Relaxed point defects in ZnPd3 (Pm-3m)

Each is one defect in a periodic cell, named by the atoms that it adds and removes. Nearby atoms may have rearranged, and its site needn't be the most stable one. Unless it was free, the lattice is the bulk crystal's, which may come from another functional.

One Zn vacancy (Pd36Zn11), relaxed in r2SCAN:
47
Lattice="3.8722 7.7445 3.8722 3.8722 3.8722 -7.7445 -7.7445 3.8722 3.8722" pbc="T T T"
Pd 1.947 3.872 -5.819
Pd 3.874 5.803 -5.818
Pd 1.936 1.936 -3.872
Zn 0.003 3.872 -3.875
Pd 1.946 5.798 -3.879
Zn -0.009 7.739 -3.878
Zn 3.883 7.744 -3.883
Pd 5.818 9.686 -3.874
Pd -1.951 7.74 -1.951
Pd 1.95 7.744 -1.95
Pd 0.001 1.937 -1.931
Pd -1.936 3.872 -1.936
Pd 1.93 3.873 -1.923
Pd 0 5.82 -1.942
Pd 3.872 5.808 -1.936
Pd -0.004 9.664 -1.939
Pd 3.879 9.691 -1.946
Pd 1.923 11.616 -1.93
Pd -1.931 1.937 0.001
Zn -3.875 3.872 0.003
Zn 0 3.87 0
Pd -1.942 5.82 0
Pd 1.939 5.825 0.004
Zn -3.878 7.739 -0.009
Zn 0 7.744 0
Zn 3.878 7.75 0.009
Pd -1.939 9.664 -0.004
Pd 1.942 9.669 0
Zn 0 11.619 0
Pd 1.931 13.552 -0.001
Pd -3.872 1.936 1.936
Pd -5.819 3.872 1.947
Pd -1.923 3.873 1.93
Pd 1.936 3.872 1.936
Pd -3.879 5.798 1.946
Pd 0.004 5.825 1.939
Pd 0 9.669 1.942
Pd -1.93 11.616 1.923
Pd -0.001 13.552 1.931
Pd -1.95 7.744 1.95
Pd 1.951 7.749 1.951
Pd -5.818 5.803 3.874
Pd -1.936 5.808 3.872
Zn -3.883 7.744 3.883
Zn 0.009 7.75 3.878
Pd -1.946 9.691 3.879
Pd -3.874 9.686 5.818
